Relaxed structures: Cmcm TiSi2(010) on Im-3m Mo(100)

4 cells of TiSi2(010) on 5 of Mo(100), with [001] along [02-1]; the film is strained by −0.1% and −1.2% in the plane and +0.4% along its normal. The learned potential PET-MAD placed the film on the substrate, for up to three pairs of terminations. DFT then relaxed up to 6 Å on each side of the interface, with the rest of the substrate held and the rest of the film rigid, and the same atoms of each slab alone.

The interface (40 Mo, 32 Si and 16 Ti atoms), relaxed in r2SCAN+rVV10:
88
Lattice="3.1488 6.2976 0 -6.2976 3.1488 0 0 0 38.4" pbc="T T F"
Mo -1.565 1.579 7.108
Mo -4.713 4.728 7.108
Mo -1.565 4.728 7.108
Mo 1.584 4.728 7.108
Mo -1.565 7.877 7.108
Mo -6.295 3.149 8.461
Mo -3.146 3.149 8.461
Mo 0.003 3.149 8.461
Mo -3.146 6.298 8.461
Mo 0.003 6.298 8.461
Mo -1.572 1.576 10.12
Mo -4.721 4.724 10.12
Mo -1.572 4.724 10.12
Mo 1.577 4.724 10.12
Mo -1.572 7.873 10.12
Mo 0 0 11.653
Mo -3.149 3.149 11.653
Mo 0 3.149 11.653
Mo -3.149 6.298 11.653
Mo 0 6.298 11.653
Mo -1.574 1.576 13.255
Mo -4.731 4.734 13.266
Mo -1.584 4.715 13.264
Mo 1.585 4.734 13.265
Mo -1.566 7.864 13.266
Mo -3.166 3.149 14.784
Mo -6.281 3.152 14.784
Mo -0.004 3.166 14.782
Mo -3.149 6.299 14.788
Mo 0.004 6.283 14.783
Mo -1.574 1.577 16.37
Mo -1.638 4.709 16.406
Mo 1.638 4.744 16.406
Mo -4.739 4.797 16.413
Mo -1.558 7.804 16.413
Mo -3.325 2.986 17.896
Mo -6.121 3.318 17.896
Mo -0.159 3.334 17.878
Mo 0.159 6.119 17.879
Mo -3.149 6.301 17.942
Si -1.574 1.579 19.147
Ti 0.844 2.303 19.94
Ti -2.306 3.999 19.936
Ti 2.308 5.461 19.939
Ti -0.842 7.154 19.941
Si -4.722 3.155 20.292
Si 0.001 4.729 20.354
Si -3.148 6.304 20.491
Si -0.851 2.989 21.817
Si 0.852 6.47 21.818
Si -3.928 4.692 22.004
Si -2.367 7.917 22.005
Ti 1.515 3.962 22.58
Ti -1.513 5.498 22.58
Ti 0.028 0.776 22.677
Ti -3.174 2.386 22.678
Si -1.573 1.581 24.632
Si 0.784 2.375 24.606
Si -4.722 3.156 24.642
Si -2.352 3.948 24.605
Si 0.001 4.73 24.605
Si 2.354 5.513 24.606
Si -3.148 6.305 24.607
Si -0.782 7.085 24.606
Ti -0.786 3.156 26.616
Ti -3.935 4.73 26.616
Ti 0.788 6.305 26.616
Ti -2.36 7.879 26.616
Si 0.002 0.795 27.239
Si -3.147 2.369 27.239
Si 1.576 3.943 27.239
Si -1.573 5.518 27.239
Si 0.788 2.368 28.867
Si -2.361 3.942 28.867
Si 2.363 5.517 28.867
Si -0.786 7.091 28.867
Ti -1.572 1.58 29.356
Ti -4.721 3.155 29.356
Ti 0.002 4.729 29.356
Ti -3.147 6.303 29.356
Si 0.002 0.794 31.39
Si -3.146 2.369 31.39
Si -0.78 3.155 31.38
Si 1.577 3.943 31.39
Si -3.929 4.73 31.38
Si -1.572 5.518 31.39
Si 0.794 6.304 31.38
Si -2.354 7.878 31.38

The strained slab of Cmcm TiSi2(010) alone (32 Si and 16 Ti atoms), relaxed in r2SCAN+rVV10:
48
Lattice="3.1488 6.2976 0 -6.2976 3.1488 0 0 0 25.6" pbc="T T F"
Si -1.573 1.587 6.772
Si -3.147 6.31 6.771
Ti 0.79 2.372 7.036
Ti -2.359 3.95 7.036
Ti 2.364 5.523 7.036
Ti -0.786 7.095 7.036
Si -4.72 3.16 7.457
Si 0.003 4.734 7.456
Si -0.845 3.04 8.921
Si -3.873 4.855 8.923
Si 0.85 6.429 8.922
Si -2.42 7.763 8.922
Ti 0.085 0.757 9.695
Ti -3.229 2.414 9.696
Ti 1.494 3.988 9.696
Ti -1.489 5.48 9.695
Si -1.572 1.585 11.684
Si 0.789 2.372 11.67
Si -4.721 3.16 11.704
Si -2.36 3.947 11.67
Si 0.002 4.734 11.704
Si 2.364 5.522 11.67
Si -3.147 6.309 11.684
Si -0.785 7.096 11.67
Ti -0.785 3.16 13.687
Ti -3.934 4.734 13.687
Ti 0.789 6.309 13.687
Ti -2.36 7.883 13.687
Si 0.002 0.799 14.31
Si -3.146 2.373 14.31
Si 1.577 3.947 14.31
Si -1.572 5.522 14.31
Si 0.789 2.372 15.938
Si -2.36 3.946 15.938
Si 2.363 5.521 15.938
Si -0.785 7.095 15.938
Ti -1.571 1.584 16.427
Ti -4.72 3.158 16.427
Ti 0.003 4.733 16.427
Ti -3.146 6.307 16.427
Si 0.003 0.798 18.461
Si -3.145 2.373 18.461
Si -0.779 3.159 18.451
Si 1.578 3.947 18.461
Si -3.928 4.734 18.451
Si -1.571 5.522 18.461
Si 0.795 6.308 18.451
Si -2.353 7.882 18.451

The strained slab of Cmcm TiSi2(010) alone (32 Si and 16 Ti atoms), relaxed in r2SCAN+rVV10:
48
Lattice="3.1488 6.2976 0 -6.2976 3.1488 0 0 0 25.6" pbc="T T F"
Si -0.542 2.367 6.969
Si -3.691 3.941 6.968
Si 1.032 5.516 6.969
Si -2.117 7.09 6.968
Ti -2.904 1.579 7.426
Ti -6.053 3.154 7.426
Ti -1.33 4.728 7.426
Ti -4.478 6.303 7.426
Si -1.329 0.792 9.401
Si -4.478 2.366 9.401
Si -2.117 3.154 9.402
Si 0.245 3.941 9.401
Si -5.265 4.728 9.402
Si -2.904 5.515 9.401
Si -0.542 6.303 9.402
Si -3.691 7.877 9.402
Ti -0.543 2.367 11.409
Ti -3.692 3.941 11.409
Ti 1.031 5.516 11.409
Ti -2.117 7.09 11.409
Si -2.905 1.58 12.01
Si -6.054 3.154 12.01
Si -1.331 4.728 12.01
Si -4.479 6.303 12.01
Si -2.116 3.153 13.601
Si -5.265 4.728 13.601
Si -0.542 6.302 13.601
Si -3.691 7.877 13.601
Ti -1.328 0.791 14.173
Ti -4.477 2.366 14.173
Ti 0.247 3.94 14.173
Ti -2.902 5.515 14.173
Si -2.901 1.579 16.186
Si -0.54 2.367 16.175
Si -6.05 3.154 16.186
Si -3.689 3.942 16.175
Si -1.326 4.728 16.186
Si 1.035 5.516 16.175
Si -4.475 6.303 16.186
Si -2.114 7.09 16.175
Ti -2.118 3.151 18.145
Ti -5.267 4.725 18.145
Ti -0.544 6.3 18.145
Ti -3.693 7.874 18.145
Si -1.331 0.789 18.753
Si -4.48 2.363 18.753
Si 0.244 3.938 18.753
Si -2.905 5.512 18.753

The interface (40 Mo, 32 Si and 16 Ti atoms), relaxed in r2SCAN+rVV10:
88
Lattice="3.1488 6.2976 0 -6.2976 3.1488 0 0 0 38.4" pbc="T T F"
Mo -1.565 1.579 7.1
Mo -4.713 4.728 7.1
Mo -1.565 4.728 7.1
Mo 1.584 4.728 7.1
Mo -1.565 7.877 7.1
Mo -6.295 3.149 8.453
Mo -3.146 3.149 8.453
Mo 0.003 3.149 8.453
Mo -3.146 6.298 8.453
Mo 0.003 6.298 8.453
Mo -1.572 1.576 10.113
Mo -4.721 4.724 10.113
Mo -1.572 4.724 10.113
Mo 1.577 4.724 10.113
Mo -1.572 7.873 10.113
Mo 0 0 11.646
Mo -3.149 3.149 11.646
Mo 0 3.149 11.646
Mo -3.149 6.298 11.646
Mo 0 6.298 11.646
Mo -1.581 1.565 13.263
Mo -4.726 4.71 13.257
Mo -1.573 4.708 13.265
Mo 1.574 4.713 13.259
Mo -1.585 7.856 13.267
Mo -3.164 3.124 14.757
Mo -0.003 3.124 14.752
Mo -3.155 6.271 14.783
Mo -0.006 6.275 14.79
Mo 3.139 6.279 14.754
Mo -1.581 1.574 16.384
Mo -4.754 4.66 16.365
Mo -1.565 4.67 16.392
Mo 1.581 4.707 16.382
Mo -1.608 7.835 16.394
Mo 0.08 3.168 17.838
Mo -3.202 3.083 17.86
Mo -3.153 6.098 17.938
Mo 3.076 6.256 17.85
Mo -0.012 6.319 17.963
Si -1.838 7.684 19.234
Si -1.343 4.654 19.275
Si 1.376 5.751 19.934
Si -2.727 1.782 19.988
Si -4.458 6.554 19.993
Si -0.398 2.477 20.146
Si -3.517 4.349 20.054
Si -5.808 3.36 20.282
Ti -1.98 3.391 22.008
Ti -0.344 6.57 21.981
Ti -5.094 4.968 22.093
Ti -3.609 8.129 22.085
Si -2.711 5.773 22.537
Si -4.332 2.589 22.623
Si 0.34 4.198 22.599
Si -1.185 1.045 22.678
Si -0.401 2.631 24.245
Si -3.527 4.194 24.177
Si 1.157 5.76 24.215
Si -1.969 7.328 24.202
Ti -2.758 1.831 24.793
Ti -5.907 3.405 24.793
Ti -1.184 4.98 24.793
Ti -4.332 6.554 24.793
Si -1.184 1.043 26.778
Si -4.332 2.617 26.778
Si -1.971 3.405 26.779
Si 0.391 4.191 26.778
Si -5.119 4.98 26.779
Si -2.758 5.766 26.778
Si -0.396 6.554 26.779
Si -3.545 8.129 26.779
Ti -0.398 2.615 28.733
Ti -3.547 4.19 28.733
Ti 1.177 5.764 28.733
Ti -1.972 7.339 28.733
Si -2.76 1.83 29.428
Si -5.909 3.405 29.428
Si -1.185 4.979 29.428
Si -4.334 6.553 29.428
Si -1.973 3.406 31.176
Si -5.122 4.981 31.176
Si -0.399 6.555 31.176
Si -3.548 8.13 31.176
Ti -1.186 1.043 31.34
Ti -4.335 2.618 31.34
Ti 0.389 4.192 31.34
Ti -2.76 5.767 31.34

The strained slab of Cmcm TiSi2(010) alone (32 Si and 16 Ti atoms), relaxed in r2SCAN+rVV10:
48
Lattice="3.1488 6.2976 0 -6.2976 3.1488 0 0 0 25.6" pbc="T T F"
Si -2.837 1.676 7.02
Si -5.986 3.251 7.021
Si -1.263 4.825 7.021
Si -4.412 6.399 7.021
Si -0.475 2.464 7.058
Si -3.624 4.039 7.058
Si 1.098 5.611 7.058
Si -2.05 7.186 7.058
Ti -2.05 3.25 9.194
Ti -5.199 4.825 9.195
Ti -0.476 6.399 9.194
Ti -3.625 7.973 9.195
Si -1.263 0.889 9.641
Si -4.412 2.463 9.641
Si 0.311 4.037 9.642
Si -2.838 5.612 9.641
Si -0.476 2.463 11.277
Si -3.625 4.037 11.277
Si 1.098 5.612 11.277
Si -2.05 7.186 11.277
Ti -2.838 1.676 11.912
Ti -5.986 3.25 11.912
Ti -1.263 4.825 11.912
Ti -4.412 6.399 11.912
Si -1.263 0.887 13.896
Si -4.412 2.462 13.896
Si -2.05 3.25 13.897
Si 0.311 4.036 13.896
Si -5.199 4.825 13.897
Si -2.838 5.611 13.896
Si -0.476 6.399 13.897
Si -3.624 7.974 13.897
Ti -0.477 2.46 15.851
Ti -3.626 4.035 15.851
Ti 1.097 5.609 15.851
Ti -2.052 7.184 15.851
Si -2.839 1.675 16.546
Si -5.988 3.249 16.546
Si -1.265 4.824 16.546
Si -4.414 6.398 16.546
Si -2.053 3.251 18.294
Si -5.201 4.826 18.294
Si -0.478 6.4 18.294
Si -3.627 7.975 18.294
Ti -1.265 0.888 18.458
Ti -4.414 2.463 18.458
Ti 0.309 4.037 18.458
Ti -2.84 5.612 18.458
